Relaxed structures from a DFT study of MoCl5 adsorbed on Si(100)-(2×1), with one H on each dimer atom

They can include metastable forms and reference structures, such as a clean host or a free molecule. Learned potentials proposed many of the starting structures, and made any amorphous part.

A slab (Cl5H24MoSi56, net moment 1 μB), relaxed in r2SCAN+rVV10 with the first 32 atoms held:
86
Lattice="10.8715 0 0 0 10.8715 0 0 0 31" pbc="T T F"
H 0.806 0.806 5.006
H 6.239 0.804 5
H 1.912 1.912 5.006
H 7.35 1.914 5
H 3.524 3.524 5.006
H 8.957 3.522 5
H 4.63 4.63 5.006
H 10.068 4.632 5
H 0.804 6.239 5
H 6.242 6.242 5.006
H 7.348 7.348 5.006
H 1.914 7.35 5
H 3.522 8.957 5
H 8.959 8.959 5.006
H 4.632 10.068 5
H 10.066 10.066 5.006
Si 0 0 5.928
Si 5.436 0 5.928
Si 2.718 2.718 5.928
Si 8.154 2.718 5.928
Si 0 5.436 5.928
Si 5.436 5.436 5.928
Si 2.718 8.154 5.928
Si 8.154 8.154 5.928
Si 4.077 1.359 7.287
Si 9.513 1.359 7.287
Si 1.359 4.077 7.287
Si 6.795 4.077 7.287
Si 4.077 6.795 7.287
Si 9.513 6.795 7.287
Si 1.359 9.513 7.287
Si 6.795 9.513 7.287
Si 8.133 0.022 8.646
Si 5.459 2.697 8.646
Si 10.849 2.743 8.643
Si 8.173 5.415 8.643
Si 2.695 5.461 8.648
Si 0.026 8.131 8.646
Si 5.411 8.175 8.645
Si 2.741 10.845 8.641
Si 1.355 1.351 9.91
Si 4.079 4.081 9.924
Si 6.794 6.796 9.921
Si 9.517 9.512 9.921
Si 6.796 1.361 10.083
Si 9.515 4.085 10.078
Si 1.362 6.798 10.091
Si 4.069 9.505 10.083
Si 2.72 2.705 11.221
Si 5.436 5.442 11.25
Si 8.161 8.148 11.235
Si 0.007 10.867 11.241
Si 8.164 2.724 11.477
Si 10.863 5.45 11.488
Si 2.708 8.16 11.508
Si 5.433 10.861 11.472
Si 9.594 1.292 12.717
Si 3.998 1.414 12.711
Si 1.406 3.979 12.7
Si 6.742 4.16 12.725
Si 9.44 6.883 12.749
Si 6.869 9.435 12.708
Si 4.167 6.752 12.756
Si 1.277 9.595 12.756
Si 3.273 4.856 13.805
Si 4.972 3.178 13.921
Si 8.638 10.39 13.928
Si 2.216 0.514 13.965
Si 0.507 2.204 13.96
Si 7.655 5.944 13.968
Si 5.968 7.661 13.974
Si 10.338 8.694 13.966
H 0.125 2.591 15.346
H 5.285 2.844 15.34
H 2.85 5.011 15.26
H 8.248 10.774 15.316
H 2.607 0.167 15.359
H 8.029 5.556 15.358
H 5.624 8.096 15.355
H 10.65 8.374 15.383
Cl 2.651 8.009 15.839
Cl 0.4 5.647 15.907
Mo 2.435 5.937 16.919
Cl 4.71 5.788 16.965
Cl 2.311 3.787 17.771
Cl 1.824 6.889 18.857

A slab (Cl5H24MoSi56, net moment 1 μB), relaxed in r2SCAN+rVV10 with the first 32 atoms held:
86
Lattice="10.8715 0 0 0 10.8715 0 0 0 31" pbc="T T F"
H 0.806 0.806 5.006
H 6.239 0.804 5
H 1.912 1.912 5.006
H 7.35 1.914 5
H 3.524 3.524 5.006
H 8.957 3.522 5
H 4.63 4.63 5.006
H 10.068 4.632 5
H 0.804 6.239 5
H 6.242 6.242 5.006
H 7.348 7.348 5.006
H 1.914 7.35 5
H 3.522 8.957 5
H 8.959 8.959 5.006
H 4.632 10.068 5
H 10.066 10.066 5.006
Si 0 0 5.928
Si 5.436 0 5.928
Si 2.718 2.718 5.928
Si 8.154 2.718 5.928
Si 0 5.436 5.928
Si 5.436 5.436 5.928
Si 2.718 8.154 5.928
Si 8.154 8.154 5.928
Si 4.077 1.359 7.287
Si 9.513 1.359 7.287
Si 1.359 4.077 7.287
Si 6.795 4.077 7.287
Si 4.077 6.795 7.287
Si 9.513 6.795 7.287
Si 1.359 9.513 7.287
Si 6.795 9.513 7.287
Si 8.133 0.023 8.646
Si 5.459 2.697 8.646
Si 2.692 5.458 8.647
Si 0.022 8.128 8.647
Si 5.414 8.175 8.648
Si 2.739 10.851 8.648
Si 10.849 2.744 8.651
Si 8.179 5.413 8.65
Si 1.36 1.363 9.924
Si 4.075 4.076 9.918
Si 6.798 6.796 9.924
Si 9.512 9.509 9.918
Si 6.805 1.369 10.081
Si 9.52 4.085 10.094
Si 1.345 6.781 10.087
Si 4.074 9.51 10.082
Si 10.869 -0.001 11.233
Si 2.715 2.727 11.245
Si 5.435 5.433 11.234
Si 8.161 8.15 11.245
Si 5.442 0.007 11.476
Si 8.162 2.728 11.504
Si 10.868 5.433 11.533
Si 2.705 8.141 11.482
Si 9.599 1.285 12.732
Si 4.015 1.436 12.713
Si 6.721 4.165 12.735
Si 4.138 6.711 12.715
Si 6.87 9.449 12.713
Si 1.274 9.575 12.714
Si 1.441 3.991 12.769
Si 9.428 6.879 12.771
Si 2.241 0.472 13.925
Si 5.908 7.676 13.928
Si 0.545 2.161 13.959
Si 4.942 3.217 13.955
Si 3.245 4.92 13.977
Si 7.599 5.981 13.966
Si 10.356 8.684 13.975
Si 8.651 10.379 13.953
H 2.626 0.086 15.314
H 5.328 2.823 15.341
H 5.521 8.063 15.316
H 8.258 10.766 15.339
H 0.211 2.429 15.377
H 2.921 5.313 15.375
H 7.866 5.642 15.383
H 10.744 8.36 15.374
Cl 10.764 5.338 15.481
Cl 8.634 3.187 16.685
Mo 10.119 4.585 17.652
Cl 1.357 3.914 17.991
Cl 9.418 6.671 18.079
Cl 9.468 3.87 19.739
